Relaxed structures: R-3m CuCrO2(1-102) on Fm-3m GeTe(100)

2 cells of CuCrO2(1-102) on 2 of GeTe(100), with [1-10-1] along [001]; the film is strained by +0.1% and −0.3% in the plane and +0.3% along its normal. The learned potential PET-MAD placed the film on the substrate, for up to three pairs of terminations. DFT then relaxed up to 6 Å on each side of the interface, with the rest of the substrate held and the rest of the film rigid, and the same atoms of each slab alone.

The strained slab of R-3m CuCrO2(1-102) alone (16 Cr, 16 Cu and 32 O atoms), relaxed in r2SCAN+rVV10:
64
Lattice="4.2036 4.2036 0 -4.2036 4.2036 0 0 0 32" pbc="T T F"
O -0.153 2.102 7.035
O -2.255 4.204 7.035
Cr 1.667 1.821 7.549
Cr -0.435 3.923 7.549
Cu 2.824 5.08 7.582
Cu 0.722 7.182 7.582
O 1.547 3.805 7.95
O -0.555 5.907 7.951
O 1.433 1.59 9.435
O -0.669 3.692 9.435
Cu 0.177 0.335 9.899
Cu -1.925 2.437 9.9
Cr 1.247 3.506 9.901
Cr -0.854 5.608 9.901
O 3.142 3.3 10.425
O 1.04 5.402 10.425
O 0.894 3.154 11.827
O -1.208 5.256 11.827
Cu -0.353 1.907 12.348
Cr 2.801 2.956 12.348
Cu -2.454 4.008 12.348
Cr 0.699 5.058 12.348
O 2.582 4.883 12.865
O 0.48 6.985 12.865
O 2.459 2.572 14.269
O 0.357 4.674 14.269
Cu 1.19 1.347 14.786
Cu -0.912 3.449 14.786
Cr 2.241 4.498 14.786
Cr 0.139 6.6 14.786
O -0.08 0.12 15.303
O -2.182 2.222 15.303
O 1.9 4.115 16.707
O -0.202 6.216 16.707
Cu 0.63 2.889 17.224
Cr 3.783 3.938 17.224
Cu -1.472 4.991 17.224
Cr 1.682 6.04 17.224
O -0.64 1.662 17.741
O -2.741 3.764 17.741
O 3.442 3.555 19.145
O 1.34 5.657 19.145
Cr -0.98 1.277 19.662
Cu 2.172 2.329 19.662
Cr -3.082 3.379 19.662
Cu 0.07 4.431 19.662
O 0.902 1.103 20.179
O -1.199 3.204 20.179
O 2.884 5.162 21.587
O 0.782 7.263 21.587
Cr 0.566 0.745 22.124
Cr -1.536 2.847 22.124
Cu 1.634 3.91 22.071
Cu -0.468 6.011 22.071
O 0.378 2.661 22.57
O -1.724 4.762 22.57
O 0.284 0.461 24.104
O -1.818 2.563 24.104
Cr 0.189 2.477 24.486
Cu 3.198 3.379 24.502
Cr -1.913 4.579 24.486
Cu 1.096 5.481 24.502
O 1.949 2.136 25.078
O -0.153 4.237 25.078
